Relaxed structures from a DFT study of CH3CH2CH2C adsorbed on Ni/Si-terminated NiSi(111)

They can include metastable forms and reference structures, such as a clean host or a free molecule. Learned potentials proposed many of the starting structures, and made any amorphous part.

A slab (C4H7Ni42Si48), relaxed in rev-vdW-DF2 with the first 51 atoms held:
101
Lattice="12.2077 0 0 -3.6401 9.4845 0 0 0 27.5" pbc="T T F"
Si 10.925 0.632 6
Si 5.643 3.794 6
Si 0.36 6.955 6
Ni 10.224 2.833 6.214
Ni 4.942 5.995 6.214
Ni -0.341 9.156 6.214
Si 5.426 0.475 6.349
Si 0.144 3.637 6.349
Si 7.069 6.798 6.349
Si 1.746 1.488 6.425
Si 8.671 4.65 6.425
Si 3.389 7.811 6.425
Ni 3.874 2.291 6.56
Ni -1.409 5.453 6.56
Ni 5.516 8.614 6.56
Si 8.455 1.331 6.774
Si 3.172 4.492 6.774
Si -2.11 7.654 6.774
Ni 6.365 2.25 7.511
Ni 1.083 5.412 7.511
Ni 8.008 8.573 7.511
Ni -0.119 1.743 7.78
Ni 6.806 4.905 7.78
Ni 1.523 8.066 7.78
Si 9.998 2.662 8.517
Si 4.716 5.824 8.517
Si -0.567 8.985 8.517
Ni 2.372 1.702 8.731
Ni 9.297 4.863 8.731
Ni 4.015 8.025 8.731
Si 6.102 0.357 8.942
Si 4.499 2.505 8.866
Si 0.82 3.518 8.942
Si -0.783 5.667 8.866
Si 7.745 6.68 8.942
Si 6.142 8.828 8.866
Ni 8.229 1.16 9.077
Ni 2.947 4.321 9.077
Ni -2.336 7.483 9.077
Si 0.603 0.2 9.291
Si 7.528 3.361 9.291
Si 2.246 6.522 9.291
Ni 10.721 1.119 10.028
Ni 5.438 4.28 10.028
Ni 0.156 7.441 10.028
Ni 4.236 0.612 10.296
Ni -1.046 3.773 10.296
Ni 5.879 6.934 10.296
Si 2.147 1.531 11.033
Si 9.072 4.692 11.033
Si 3.789 7.854 11.033
Ni 6.743 0.543 11.216
Ni 8.359 6.881 11.221
Ni 1.425 3.73 11.307
Si 8.876 1.352 11.418
Si 5.222 2.36 11.444
Si 3.569 4.504 11.412
Si -1.712 7.643 11.418
Si -0.113 5.532 11.497
Si 6.81 8.692 11.504
Ni 0.384 0.005 11.582
Ni 7.322 3.169 11.575
Ni 2.027 6.337 11.568
Si -0.34 2.211 11.796
Si 6.613 5.393 11.804
Si 1.326 8.551 11.789
Ni -0.801 9.433 12.522
Ni 9.769 3.159 12.552
Ni 4.474 6.304 12.568
Ni 3.323 2.527 12.725
Ni -1.999 5.772 12.894
Ni 4.932 8.979 12.864
Si 6.542 0.335 13.625
Si 8.161 6.612 13.633
Ni 5.698 2.55 13.71
Si 1.389 3.436 13.731
Ni 0.502 5.693 13.71
Ni 7.348 8.864 13.744
Si 7.836 3.246 13.945
Si 2.611 6.589 13.885
Si 0.926 0.017 13.952
Ni -0.449 1.891 14.015
Si 4.167 4.34 13.958
Ni 6.366 5.053 14.002
Si -1.075 7.571 14.034
Ni 1.096 8.252 13.989
Si 9.518 1.29 14.053
Si 4.164 0.951 14.224
Si -1.068 4.071 14.204
Si 5.793 7.26 14.271
C 2.412 4.803 14.767
C 2.29 4.792 16.297
H 1.892 2.678 16.519
H 3.603 3.108 16.642
H 1.271 5.113 16.582
H 2.975 5.549 16.725
C 2.587 3.431 16.934
C 2.47 3.464 18.455
H 1.456 3.758 18.767
H 2.684 2.479 18.892
H 3.177 4.187 18.891

A slab (C4H7Ni42Si48), relaxed in rev-vdW-DF2 with the first 51 atoms held:
101
Lattice="12.2077 0 0 -3.6401 9.4845 0 0 0 27.5" pbc="T T F"
Si 10.925 0.632 6
Si 5.643 3.794 6
Si 0.36 6.955 6
Ni 10.224 2.833 6.214
Ni 4.942 5.995 6.214
Ni -0.341 9.156 6.214
Si 5.426 0.475 6.349
Si 0.144 3.637 6.349
Si 7.069 6.798 6.349
Si 1.746 1.488 6.425
Si 8.671 4.65 6.425
Si 3.389 7.811 6.425
Ni 3.874 2.291 6.56
Ni -1.409 5.453 6.56
Ni 5.516 8.614 6.56
Si 8.455 1.331 6.774
Si 3.172 4.492 6.774
Si -2.11 7.654 6.774
Ni 6.365 2.25 7.511
Ni 1.083 5.412 7.511
Ni 8.008 8.573 7.511
Ni -0.119 1.743 7.78
Ni 6.806 4.905 7.78
Ni 1.523 8.066 7.78
Si 9.998 2.662 8.517
Si 4.716 5.824 8.517
Si -0.567 8.985 8.517
Ni 2.372 1.702 8.731
Ni 9.297 4.863 8.731
Ni 4.015 8.025 8.731
Si 6.102 0.357 8.942
Si 4.499 2.505 8.866
Si 0.82 3.518 8.942
Si -0.783 5.667 8.866
Si 7.745 6.68 8.942
Si 6.142 8.828 8.866
Ni 8.229 1.16 9.077
Ni 2.947 4.321 9.077
Ni -2.336 7.483 9.077
Si 0.603 0.2 9.291
Si 7.528 3.361 9.291
Si 2.246 6.522 9.291
Ni 10.721 1.119 10.028
Ni 5.438 4.28 10.028
Ni 0.156 7.441 10.028
Ni 4.236 0.612 10.296
Ni -1.046 3.773 10.296
Ni 5.879 6.934 10.296
Si 2.147 1.531 11.033
Si 9.072 4.692 11.033
Si 3.789 7.854 11.033
Ni 1.434 3.722 11.222
Ni 8.386 6.865 11.215
Ni 6.713 0.566 11.292
Si 8.854 1.346 11.409
Si 3.572 4.483 11.417
Si -1.691 7.678 11.419
Si 5.172 2.368 11.5
Si -0.116 5.534 11.499
Si 6.866 8.682 11.451
Ni 0.394 0.01 11.578
Ni 7.308 3.175 11.571
Ni 2.027 6.331 11.582
Si -0.312 2.233 11.802
Si 6.609 5.391 11.789
Si 1.3 8.536 11.794
Ni 4.484 6.274 12.519
Ni 9.746 3.145 12.582
Ni -0.798 9.483 12.554
Ni 4.966 8.851 12.726
Ni 3.291 2.608 12.895
Ni -1.994 5.822 12.868
Si 1.248 3.441 13.633
Si 8.178 6.664 13.626
Si 6.659 0.279 13.692
Ni 5.781 2.53 13.726
Ni 0.437 5.708 13.733
Ni 7.33 8.88 13.724
Si 0.906 0.083 13.946
Si 7.88 3.423 13.894
Si 9.434 1.189 13.959
Ni -0.563 1.892 13.998
Si 4.207 4.413 14.033
Ni 6.377 5.095 13.988
Si 2.581 6.348 13.952
Ni 1.198 8.217 14.012
Si -1.043 7.614 14.054
Si 4.206 0.909 14.218
Si -1.1 4.104 14.238
Si 5.797 7.279 14.239
C 7.658 1.631 14.772
H 9.08 3.838 16.201
C 7.467 1.45 16.293
H 6.521 0.906 16.465
H 8.267 0.789 16.678
H 6.645 3.398 16.75
C 7.436 2.731 17.137
C 8.765 3.475 17.197
H 9.573 2.828 17.573
H 8.699 4.362 17.845
H 7.132 2.449 18.159

A slab (C4H7Ni42Si48), relaxed in rev-vdW-DF2 with the first 51 atoms held:
101
Lattice="12.2077 0 0 -3.6401 9.4845 0 0 0 27.5" pbc="T T F"
Si 10.925 0.632 6
Si 5.643 3.794 6
Si 0.36 6.955 6
Ni 10.224 2.833 6.214
Ni 4.942 5.995 6.214
Ni -0.341 9.156 6.214
Si 5.426 0.475 6.349
Si 0.144 3.637 6.349
Si 7.069 6.798 6.349
Si 1.746 1.488 6.425
Si 8.671 4.65 6.425
Si 3.389 7.811 6.425
Ni 3.874 2.291 6.56
Ni -1.409 5.453 6.56
Ni 5.516 8.614 6.56
Si 8.455 1.331 6.774
Si 3.172 4.492 6.774
Si -2.11 7.654 6.774
Ni 6.365 2.25 7.511
Ni 1.083 5.412 7.511
Ni 8.008 8.573 7.511
Ni -0.119 1.743 7.78
Ni 6.806 4.905 7.78
Ni 1.523 8.066 7.78
Si 9.998 2.662 8.517
Si 4.716 5.824 8.517
Si -0.567 8.985 8.517
Ni 2.372 1.702 8.731
Ni 9.297 4.863 8.731
Ni 4.015 8.025 8.731
Si 6.102 0.357 8.942
Si 4.499 2.505 8.866
Si 0.82 3.518 8.942
Si -0.783 5.667 8.866
Si 7.745 6.68 8.942
Si 6.142 8.828 8.866
Ni 8.229 1.16 9.077
Ni 2.947 4.321 9.077
Ni -2.336 7.483 9.077
Si 0.603 0.2 9.291
Si 7.528 3.361 9.291
Si 2.246 6.522 9.291
Ni 10.721 1.119 10.028
Ni 5.438 4.28 10.028
Ni 0.156 7.441 10.028
Ni 4.236 0.612 10.296
Ni -1.046 3.773 10.296
Ni 5.879 6.934 10.296
Si 2.147 1.531 11.033
Si 9.072 4.692 11.033
Si 3.789 7.854 11.033
Ni 6.743 0.543 11.216
Ni 8.359 6.883 11.219
Ni 1.427 3.729 11.3
Si 8.875 1.353 11.418
Si 5.222 2.359 11.45
Si 3.569 4.507 11.41
Si -1.711 7.645 11.417
Si -0.112 5.532 11.497
Si 6.809 8.693 11.504
Ni 0.384 0.007 11.582
Ni 7.321 3.171 11.577
Ni 2.026 6.339 11.571
Si -0.341 2.212 11.795
Si 6.614 5.395 11.802
Si 1.325 8.553 11.79
Ni -0.801 9.435 12.522
Ni 9.768 3.159 12.552
Ni 4.47 6.307 12.575
Ni 3.322 2.526 12.726
Ni -2.002 5.775 12.891
Ni 4.93 8.982 12.867
Si 6.535 0.337 13.625
Si 8.163 6.614 13.63
Ni 5.693 2.553 13.719
Si 1.382 3.447 13.713
Ni 0.494 5.704 13.711
Ni 7.351 8.869 13.742
Si 7.834 3.243 13.946
Si 2.604 6.59 13.894
Si 0.929 0.023 13.952
Ni -0.447 1.896 14.015
Si 4.168 4.343 13.951
Ni 6.37 5.055 13.996
Si -1.078 7.575 14.034
Ni 1.093 8.257 13.989
Si 9.519 1.292 14.054
Si 4.156 0.957 14.237
Si -1.072 4.077 14.203
Si 5.803 7.264 14.266
C 2.414 4.794 14.764
C 2.279 4.708 16.288
H 2.504 3.674 16.615
H 1.227 4.891 16.571
H 2.955 6.711 16.736
H 4.236 5.492 16.774
C 3.184 5.677 17.055
C 3.018 5.554 18.567
H 3.267 4.538 18.911
H 1.981 5.764 18.87
H 3.673 6.258 19.099

A slab (C4H7Ni42Si48), relaxed in rev-vdW-DF2 with the first 51 atoms held:
101
Lattice="12.2077 0 0 -3.6401 9.4845 0 0 0 27.5" pbc="T T F"
Si 10.925 0.632 6
Si 5.643 3.794 6
Si 0.36 6.955 6
Ni 10.224 2.833 6.214
Ni 4.942 5.995 6.214
Ni -0.341 9.156 6.214
Si 5.426 0.475 6.349
Si 0.144 3.637 6.349
Si 7.069 6.798 6.349
Si 1.746 1.488 6.425
Si 8.671 4.65 6.425
Si 3.389 7.811 6.425
Ni 3.874 2.291 6.56
Ni -1.409 5.453 6.56
Ni 5.516 8.614 6.56
Si 8.455 1.331 6.774
Si 3.172 4.492 6.774
Si -2.11 7.654 6.774
Ni 6.365 2.25 7.511
Ni 1.083 5.412 7.511
Ni 8.008 8.573 7.511
Ni -0.119 1.743 7.78
Ni 6.806 4.905 7.78
Ni 1.523 8.066 7.78
Si 9.998 2.662 8.517
Si 4.716 5.824 8.517
Si -0.567 8.985 8.517
Ni 2.372 1.702 8.731
Ni 9.297 4.863 8.731
Ni 4.015 8.025 8.731
Si 6.102 0.357 8.942
Si 4.499 2.505 8.866
Si 0.82 3.518 8.942
Si -0.783 5.667 8.866
Si 7.745 6.68 8.942
Si 6.142 8.828 8.866
Ni 8.229 1.16 9.077
Ni 2.947 4.321 9.077
Ni -2.336 7.483 9.077
Si 0.603 0.2 9.291
Si 7.528 3.361 9.291
Si 2.246 6.522 9.291
Ni 10.721 1.119 10.028
Ni 5.438 4.28 10.028
Ni 0.156 7.441 10.028
Ni 4.236 0.612 10.296
Ni -1.046 3.773 10.296
Ni 5.879 6.934 10.296
Si 2.147 1.531 11.033
Si 9.072 4.692 11.033
Si 3.789 7.854 11.033
Ni 6.742 0.543 11.216
Ni 8.359 6.88 11.221
Ni 1.422 3.729 11.315
Si 8.875 1.351 11.418
Si 5.221 2.361 11.445
Si 3.569 4.5 11.414
Si -1.711 7.642 11.419
Si -0.115 5.532 11.496
Si 6.809 8.691 11.502
Ni 0.384 0.003 11.579
Ni 7.321 3.169 11.575
Ni 2.026 6.333 11.561
Si -0.341 2.209 11.795
Si 6.614 5.392 11.804
Si 1.327 8.549 11.787
Ni -0.803 9.433 12.524
Ni 9.768 3.157 12.55
Ni 4.474 6.299 12.568
Ni 3.321 2.531 12.727
Ni -1.996 5.771 12.898
Ni 4.934 8.976 12.864
Si 6.549 0.333 13.626
Si 8.161 6.609 13.633
Ni 5.698 2.553 13.713
Ni 0.508 5.683 13.711
Ni 7.345 8.86 13.744
Si 1.393 3.42 13.756
Si 0.921 0.005 13.946
Si 7.837 3.247 13.944
Si 2.607 6.579 13.865
Ni -0.45 1.884 14.012
Si 4.159 4.343 13.972
Ni 6.363 5.052 14.001
Si -1.071 7.568 14.038
Ni 1.099 8.248 13.989
Si 9.516 1.289 14.054
Si 4.177 0.947 14.204
Si -1.068 4.065 14.202
Si 5.792 7.257 14.272
C 2.392 4.787 14.787
H 2.36 2.03 16.05
C 2.264 4.91 16.318
H 1.192 4.929 16.586
H 2.663 5.894 16.628
H 4.033 3.768 16.832
C 2.33 2.446 17.072
C 2.974 3.826 17.143
H 1.271 2.481 17.373
H 2.849 1.731 17.728
H 2.984 4.165 18.193

A slab (C4H7Ni42Si48), relaxed in rev-vdW-DF2 with the first 51 atoms held:
101
Lattice="12.2077 0 0 -3.6401 9.4845 0 0 0 27.5" pbc="T T F"
Si 10.925 0.632 6
Si 5.643 3.794 6
Si 0.36 6.955 6
Ni 10.224 2.833 6.214
Ni 4.942 5.995 6.214
Ni -0.341 9.156 6.214
Si 5.426 0.475 6.349
Si 0.144 3.637 6.349
Si 7.069 6.798 6.349
Si 1.746 1.488 6.425
Si 8.671 4.65 6.425
Si 3.389 7.811 6.425
Ni 3.874 2.291 6.56
Ni -1.409 5.453 6.56
Ni 5.516 8.614 6.56
Si 8.455 1.331 6.774
Si 3.172 4.492 6.774
Si -2.11 7.654 6.774
Ni 6.365 2.25 7.511
Ni 1.083 5.412 7.511
Ni 8.008 8.573 7.511
Ni -0.119 1.743 7.78
Ni 6.806 4.905 7.78
Ni 1.523 8.066 7.78
Si 9.998 2.662 8.517
Si 4.716 5.824 8.517
Si -0.567 8.985 8.517
Ni 2.372 1.702 8.731
Ni 9.297 4.863 8.731
Ni 4.015 8.025 8.731
Si 6.102 0.357 8.942
Si 4.499 2.505 8.866
Si 0.82 3.518 8.942
Si -0.783 5.667 8.866
Si 7.745 6.68 8.942
Si 6.142 8.828 8.866
Ni 8.229 1.16 9.077
Ni 2.947 4.321 9.077
Ni -2.336 7.483 9.077
Si 0.603 0.2 9.291
Si 7.528 3.361 9.291
Si 2.246 6.522 9.291
Ni 10.721 1.119 10.028
Ni 5.438 4.28 10.028
Ni 0.156 7.441 10.028
Ni 4.236 0.612 10.296
Ni -1.046 3.773 10.296
Ni 5.879 6.934 10.296
Si 2.147 1.531 11.033
Si 9.072 4.692 11.033
Si 3.789 7.854 11.033
Ni 6.717 0.559 11.22
Ni 1.46 3.703 11.215
Ni 8.348 6.893 11.316
Si 8.854 1.322 11.417
Si 3.592 4.51 11.417
Si -0.06 5.519 11.448
Si -1.716 7.667 11.406
Si 5.167 2.368 11.504
Si 6.813 8.697 11.494
Ni 0.386 0.017 11.577
Ni 7.309 3.167 11.582
Ni 2.038 6.331 11.575
Si -0.316 2.23 11.79
Si 6.586 5.371 11.795
Si 1.333 8.555 11.8
Ni 9.766 3.11 12.52
Ni 4.484 6.315 12.543
Ni -0.806 9.466 12.566
Ni -1.959 5.683 12.727
Ni 3.29 2.655 12.865
Ni 4.923 8.935 12.891
Si 6.518 0.289 13.632
Si 1.257 3.493 13.626
Ni 5.706 2.539 13.745
Ni 0.416 5.707 13.716
Si 8.322 6.606 13.747
Ni 7.428 8.855 13.705
Si 0.974 0.258 13.904
Si 2.555 6.398 13.944
Si -1.101 7.499 13.93
Si 9.491 1.249 14.03
Ni -0.543 1.925 13.987
Si 7.854 3.172 13.953
Ni 6.482 5.047 14.016
Ni 1.093 8.212 13.995
Si 4.239 4.449 14.055
Si -1.122 4.112 14.235
Si 5.861 7.227 14.173
Si 4.151 0.934 14.272
C -2.829 7.956 14.779
C -2.822 7.878 16.313
H -2.582 6.84 16.617
H 7.267 7.653 16.684
H -1.991 8.501 16.695
H 7.828 9.329 16.678
C 8.093 8.31 17.01
C 8.219 8.265 18.53
H 8.46 7.249 18.879
H -3.191 8.937 18.882
H 7.282 8.572 19.016
